Relaxed structures from a DFT study of the reaction RhCp(CO)2* → Rh(CO)2* + (Cp)* on Rh(111) precovered with 5.7 NH per nm²

They can include metastable forms and reference structures, such as a clean host or a free molecule. Learned potentials proposed many of the starting structures, and made any amorphous part.

A slab (H9N9Rh100), relaxed in rev-vdW-DF2 with the first 50 atoms held:
118
Lattice="13.4753 0 0 -6.7377 11.67 0 0 0 22.5" pbc="T T F"
Rh 0 1.556 6
Rh 2.695 1.556 6
Rh 5.39 1.556 6
Rh 8.085 1.556 6
Rh 10.78 1.556 6
Rh -1.347 3.89 6
Rh 1.348 3.89 6
Rh 4.043 3.89 6
Rh 6.738 3.89 6
Rh 9.433 3.89 6
Rh -2.695 6.224 6
Rh 0 6.224 6
Rh 2.695 6.224 6
Rh 5.39 6.224 6
Rh 8.085 6.224 6
Rh -4.043 8.558 6
Rh -1.347 8.558 6
Rh 1.348 8.558 6
Rh 4.043 8.558 6
Rh 6.738 8.558 6
Rh -5.39 10.892 6
Rh -2.695 10.892 6
Rh 0 10.892 6
Rh 2.695 10.892 6
Rh 5.39 10.892 6
Rh 1.348 0.778 8.2
Rh 4.043 0.778 8.2
Rh 6.738 0.778 8.2
Rh 9.433 0.778 8.2
Rh 12.128 0.778 8.2
Rh 0 3.112 8.2
Rh 2.695 3.112 8.2
Rh 5.39 3.112 8.2
Rh 8.085 3.112 8.2
Rh 10.78 3.112 8.2
Rh -1.347 5.446 8.2
Rh 1.348 5.446 8.2
Rh 4.043 5.446 8.2
Rh 6.738 5.446 8.2
Rh 9.433 5.446 8.2
Rh -2.695 7.78 8.2
Rh 0 7.78 8.2
Rh 2.695 7.78 8.2
Rh 5.39 7.78 8.2
Rh 8.085 7.78 8.2
Rh -4.043 10.114 8.2
Rh -1.347 10.114 8.2
Rh 1.348 10.114 8.2
Rh 4.043 10.114 8.2
Rh 6.738 10.114 8.2
Rh 10.774 -0.001 10.347
Rh 6.739 2.336 10.332
Rh -2.694 4.667 10.324
Rh 4.045 7.001 10.325
Rh 2.704 0.003 10.39
Rh 8.085 0.011 10.379
Rh 1.341 2.339 10.357
Rh 4.045 2.324 10.385
Rh 9.443 2.341 10.395
Rh 12.121 2.331 10.392
Rh -0.002 4.674 10.382
Rh 2.696 4.678 10.358
Rh 5.382 4.658 10.387
Rh 8.088 4.67 10.401
Rh -1.352 7.001 10.374
Rh 1.348 7.017 10.367
Rh 6.732 6.997 10.363
Rh 9.432 6.999 10.387
Rh -5.391 9.345 10.382
Rh -2.704 9.34 10.352
Rh -0.007 9.337 10.355
Rh 2.703 9.337 10.386
Rh 5.389 9.331 10.382
Rh -1.346 11.668 10.389
Rh 6.731 11.667 10.36
Rh 0.047 6.257 12.528
Rh 5.398 1.518 12.621
Rh 10.783 1.529 12.589
Rh -0.009 1.576 12.619
Rh 8.083 1.615 12.596
Rh -1.288 3.856 12.613
Rh 4.025 3.885 12.565
Rh 6.732 3.946 12.615
Rh 9.45 3.901 12.599
Rh 1.332 3.954 12.638
Rh -2.653 6.193 12.594
Rh 5.378 6.18 12.625
Rh 8.048 6.232 12.622
Rh 2.661 6.267 12.615
Rh -1.364 8.508 12.605
Rh 4.085 8.527 12.582
Rh 1.314 8.56 12.618
Rh 6.755 8.605 12.608
Rh 5.387 10.843 12.605
Rh -5.421 10.932 12.586
Rh -2.657 10.902 12.609
Rh 0.013 10.887 12.596
Rh -4.037 8.559 12.718
Rh 2.686 10.892 12.729
Rh 2.725 1.55 12.785
N 6.721 2.369 13.813
N -2.647 4.642 13.808
N 4.039 6.99 13.822
N 10.864 0.016 13.859
N 1.257 0.737 13.875
N 2.704 3.241 13.865
N 8.02 7.763 13.872
N -2.611 9.373 13.857
N 1.276 10.079 13.874
H 6.738 2.374 14.839
H -2.651 4.648 14.834
H 4.023 6.995 14.849
H 10.911 0.042 14.885
H 1.204 0.719 14.901
H 2.707 3.299 14.89
H 7.977 7.749 14.898
H -2.561 9.379 14.883
H 1.219 10.056 14.899

A slab (H9N9Rh100), relaxed in rev-vdW-DF2 with the first 50 atoms held:
118
Lattice="13.4753 0 0 -6.7377 11.67 0 0 0 22.5" pbc="T T F"
Rh 0 1.556 6
Rh 2.695 1.556 6
Rh 5.39 1.556 6
Rh 8.085 1.556 6
Rh 10.78 1.556 6
Rh -1.347 3.89 6
Rh 1.348 3.89 6
Rh 4.043 3.89 6
Rh 6.738 3.89 6
Rh 9.433 3.89 6
Rh -2.695 6.224 6
Rh 0 6.224 6
Rh 2.695 6.224 6
Rh 5.39 6.224 6
Rh 8.085 6.224 6
Rh -4.043 8.558 6
Rh -1.347 8.558 6
Rh 1.348 8.558 6
Rh 4.043 8.558 6
Rh 6.738 8.558 6
Rh -5.39 10.892 6
Rh -2.695 10.892 6
Rh 0 10.892 6
Rh 2.695 10.892 6
Rh 5.39 10.892 6
Rh 1.348 0.778 8.2
Rh 4.043 0.778 8.2
Rh 6.738 0.778 8.2
Rh 9.433 0.778 8.2
Rh 12.128 0.778 8.2
Rh 0 3.112 8.2
Rh 2.695 3.112 8.2
Rh 5.39 3.112 8.2
Rh 8.085 3.112 8.2
Rh 10.78 3.112 8.2
Rh -1.347 5.446 8.2
Rh 1.348 5.446 8.2
Rh 4.043 5.446 8.2
Rh 6.738 5.446 8.2
Rh 9.433 5.446 8.2
Rh -2.695 7.78 8.2
Rh 0 7.78 8.2
Rh 2.695 7.78 8.2
Rh 5.39 7.78 8.2
Rh 8.085 7.78 8.2
Rh -4.043 10.114 8.2
Rh -1.347 10.114 8.2
Rh 1.348 10.114 8.2
Rh 4.043 10.114 8.2
Rh 6.738 10.114 8.2
Rh -0.001 0.001 10.333
Rh 2.683 0.006 10.383
Rh 5.388 0.008 10.369
Rh 8.084 -0.001 10.389
Rh 10.782 0 10.365
Rh 1.342 2.328 10.36
Rh 4.049 2.337 10.364
Rh 6.739 2.335 10.352
Rh 9.43 2.334 10.358
Rh 12.126 2.33 10.389
Rh -2.695 4.672 10.365
Rh -0.002 4.669 10.384
Rh 2.689 4.676 10.361
Rh 5.388 4.663 10.385
Rh 8.083 4.666 10.371
Rh -4.041 7.007 10.354
Rh -1.348 7.006 10.399
Rh 1.339 7.004 10.352
Rh 4.035 7.002 10.369
Rh 6.739 6.997 10.363
Rh -2.713 9.338 10.37
Rh 0.006 9.333 10.36
Rh 2.69 9.333 10.386
Rh 5.389 9.341 10.355
Rh 8.077 9.34 10.396
Rh 9.423 3.903 12.501
Rh -0.038 1.581 12.607
Rh 2.75 1.558 12.617
Rh 5.408 1.584 12.604
Rh 10.758 1.602 12.613
Rh 1.358 3.834 12.603
Rh -1.341 3.861 12.613
Rh 4.023 3.957 12.615
Rh 6.725 3.952 12.601
Rh 2.679 6.243 12.599
Rh 5.372 6.218 12.627
Rh 8.086 6.192 12.62
Rh 6.712 8.545 12.592
Rh -4.092 8.57 12.614
Rh -1.361 8.626 12.584
Rh 1.383 8.59 12.604
Rh 4.057 8.619 12.617
Rh -5.351 10.892 12.608
Rh -2.726 10.934 12.638
Rh -0.017 10.859 12.6
Rh 2.7 10.88 12.625
Rh 5.399 10.912 12.605
Rh 8.075 1.562 12.724
Rh -2.695 6.24 12.718
Rh 0.001 6.232 12.707
N 0.023 0.01 13.802
N 2.716 3.113 13.846
N 5.372 7.787 13.843
N 9.489 0.755 13.869
N 6.675 2.426 13.851
N -1.352 5.369 13.891
N 9.353 7.044 13.861
N 1.413 7.066 13.851
N -1.376 10.148 13.853
H 0.003 0.014 14.829
H 9.525 0.744 14.895
H 6.611 2.449 14.876
H 2.695 3.118 14.872
H -1.349 5.354 14.918
H 1.493 7.096 14.875
H 9.298 7.073 14.886
H 5.386 7.809 14.869
H -1.353 10.132 14.879

A slab (H9N9Rh100), relaxed in rev-vdW-DF2 with the first 50 atoms held:
118
Lattice="13.4753 0 0 -6.7377 11.67 0 0 0 22.5" pbc="T T F"
Rh 0 1.556 6
Rh 2.695 1.556 6
Rh 5.39 1.556 6
Rh 8.085 1.556 6
Rh 10.78 1.556 6
Rh -1.347 3.89 6
Rh 1.348 3.89 6
Rh 4.043 3.89 6
Rh 6.738 3.89 6
Rh 9.433 3.89 6
Rh -2.695 6.224 6
Rh 0 6.224 6
Rh 2.695 6.224 6
Rh 5.39 6.224 6
Rh 8.085 6.224 6
Rh -4.043 8.558 6
Rh -1.347 8.558 6
Rh 1.348 8.558 6
Rh 4.043 8.558 6
Rh 6.738 8.558 6
Rh -5.39 10.892 6
Rh -2.695 10.892 6
Rh 0 10.892 6
Rh 2.695 10.892 6
Rh 5.39 10.892 6
Rh 1.348 0.778 8.2
Rh 4.043 0.778 8.2
Rh 6.738 0.778 8.2
Rh 9.433 0.778 8.2
Rh 12.128 0.778 8.2
Rh 0 3.112 8.2
Rh 2.695 3.112 8.2
Rh 5.39 3.112 8.2
Rh 8.085 3.112 8.2
Rh 10.78 3.112 8.2
Rh -1.347 5.446 8.2
Rh 1.348 5.446 8.2
Rh 4.043 5.446 8.2
Rh 6.738 5.446 8.2
Rh 9.433 5.446 8.2
Rh -2.695 7.78 8.2
Rh 0 7.78 8.2
Rh 2.695 7.78 8.2
Rh 5.39 7.78 8.2
Rh 8.085 7.78 8.2
Rh -4.043 10.114 8.2
Rh -1.347 10.114 8.2
Rh 1.348 10.114 8.2
Rh 4.043 10.114 8.2
Rh 6.738 10.114 8.2
Rh 6.744 2.337 10.332
Rh 10.779 4.666 10.323
Rh 4.038 7.002 10.344
Rh 4.037 11.667 10.347
Rh 8.084 0.01 10.379
Rh 13.472 0.001 10.367
Rh 1.345 2.343 10.374
Rh 4.047 2.333 10.369
Rh 9.44 2.342 10.399
Rh 12.119 2.325 10.388
Rh -0.008 4.67 10.365
Rh 2.695 4.675 10.365
Rh 5.386 4.664 10.369
Rh 8.091 4.677 10.396
Rh -4.038 7.003 10.391
Rh -1.355 6.996 10.383
Rh 1.345 7.012 10.383
Rh 6.735 7.003 10.362
Rh -5.39 9.346 10.376
Rh -2.701 9.335 10.354
Rh -0.008 9.334 10.36
Rh 2.705 9.334 10.384
Rh 5.385 9.331 10.386
Rh -4.032 11.668 10.366
Rh -1.342 11.668 10.389
Rh 4.036 3.853 12.502
Rh 5.348 1.535 12.617
Rh 10.785 1.531 12.587
Rh 0.026 1.616 12.614
Rh 2.728 1.581 12.625
Rh 8.066 1.616 12.598
Rh -1.339 3.841 12.614
Rh 1.344 3.935 12.619
Rh 9.428 3.906 12.598
Rh 6.732 3.955 12.616
Rh -2.655 6.189 12.591
Rh 5.383 6.181 12.617
Rh 8.049 6.239 12.625
Rh 0.014 6.275 12.605
Rh -1.358 8.509 12.606
Rh 4.084 8.52 12.578
Rh 1.321 8.61 12.607
Rh 6.761 8.624 12.608
Rh -2.665 10.899 12.61
Rh 0.007 10.9 12.596
Rh 5.396 10.856 12.609
Rh -5.418 10.957 12.616
Rh 2.696 6.242 12.737
Rh -4.042 8.568 12.718
Rh 2.69 10.901 12.731
N 1.364 0.835 13.848
N 6.69 2.373 13.801
N 10.794 4.642 13.817
N 10.87 0.025 13.858
N 1.278 5.446 13.88
N 4.133 7.029 13.869
N 8.019 7.772 13.874
N -2.611 9.372 13.856
N 1.275 10.113 13.884
H 6.695 2.376 14.828
H 10.784 4.634 14.843
H 10.914 0.055 14.884
H 1.369 0.825 14.874
H 1.236 5.412 14.904
H 4.185 7.059 14.894
H 7.977 7.764 14.899
H -2.566 9.388 14.882
H 1.225 10.09 14.909

A slab (H9N9Rh100), relaxed in rev-vdW-DF2 with the first 50 atoms held:
118
Lattice="13.4753 0 0 -6.7377 11.67 0 0 0 22.5" pbc="T T F"
Rh 0 1.556 6
Rh 2.695 1.556 6
Rh 5.39 1.556 6
Rh 8.085 1.556 6
Rh 10.78 1.556 6
Rh -1.347 3.89 6
Rh 1.348 3.89 6
Rh 4.043 3.89 6
Rh 6.738 3.89 6
Rh 9.433 3.89 6
Rh -2.695 6.224 6
Rh 0 6.224 6
Rh 2.695 6.224 6
Rh 5.39 6.224 6
Rh 8.085 6.224 6
Rh -4.043 8.558 6
Rh -1.347 8.558 6
Rh 1.348 8.558 6
Rh 4.043 8.558 6
Rh 6.738 8.558 6
Rh -5.39 10.892 6
Rh -2.695 10.892 6
Rh 0 10.892 6
Rh 2.695 10.892 6
Rh 5.39 10.892 6
Rh 1.348 0.778 8.2
Rh 4.043 0.778 8.2
Rh 6.738 0.778 8.2
Rh 9.433 0.778 8.2
Rh 12.128 0.778 8.2
Rh 0 3.112 8.2
Rh 2.695 3.112 8.2
Rh 5.39 3.112 8.2
Rh 8.085 3.112 8.2
Rh 10.78 3.112 8.2
Rh -1.347 5.446 8.2
Rh 1.348 5.446 8.2
Rh 4.043 5.446 8.2
Rh 6.738 5.446 8.2
Rh 9.433 5.446 8.2
Rh -2.695 7.78 8.2
Rh 0 7.78 8.2
Rh 2.695 7.78 8.2
Rh 5.39 7.78 8.2
Rh 8.085 7.78 8.2
Rh -4.043 10.114 8.2
Rh -1.347 10.114 8.2
Rh 1.348 10.114 8.2
Rh 4.043 10.114 8.2
Rh 6.738 10.114 8.2
Rh 10.78 0.002 10.327
Rh -0.001 4.668 10.338
Rh 4.04 7.005 10.33
Rh -5.392 9.339 10.324
Rh 0.005 9.336 10.325
Rh 8.096 0.01 10.397
Rh 13.467 0 10.384
Rh -1.339 2.334 10.391
Rh 1.345 2.331 10.361
Rh 4.041 2.336 10.381
Rh 6.737 2.332 10.351
Rh 9.427 2.333 10.393
Rh -2.693 4.669 10.357
Rh 2.68 4.661 10.401
Rh 5.382 4.665 10.372
Rh 8.08 4.667 10.362
Rh -4.041 7.013 10.366
Rh -1.347 7.002 10.393
Rh 1.344 7.001 10.392
Rh 6.742 7.009 10.387
Rh -2.691 9.347 10.394
Rh 2.697 9.335 10.402
Rh 5.392 9.332 10.405
Rh -4.046 11.665 10.373
Rh -1.34 11.665 10.372
Rh 4.04 3.926 12.502
Rh 0.016 1.543 12.571
Rh 8.079 1.574 12.587
Rh 10.773 1.616 12.625
Rh -1.368 3.882 12.622
Rh 6.704 3.905 12.626
Rh 9.478 3.899 12.619
Rh -0.01 6.23 12.571
Rh 2.703 6.239 12.608
Rh 5.449 6.202 12.624
Rh 8.063 6.19 12.625
Rh -2.726 6.272 12.62
Rh -1.392 8.54 12.62
Rh 4.045 8.55 12.611
Rh 6.749 8.55 12.6
Rh -4.013 8.586 12.624
Rh 1.348 8.556 12.605
Rh -5.439 10.867 12.592
Rh -2.682 10.907 12.584
Rh 0.038 10.858 12.592
Rh 2.703 10.906 12.608
Rh 5.378 10.904 12.607
Rh 2.715 1.546 12.711
Rh 5.411 1.546 12.72
Rh 1.369 3.917 12.767
N 10.782 0.037 13.82
N -0.097 4.753 13.848
N 4.083 6.98 13.819
N -0.016 9.309 13.82
N 8.091 9.324 13.826
N 4.059 0.705 13.901
N 1.301 2.259 13.877
N 6.814 2.384 13.867
N 9.428 5.452 13.854
H 10.773 0.02 14.846
H 4.081 6.994 14.845
H 0.004 9.316 14.846
H 4.056 0.675 14.927
H 1.241 2.232 14.902
H 6.862 2.406 14.893
H -0.142 4.768 14.874
H 9.423 5.453 14.88
H 8.078 9.336 14.853
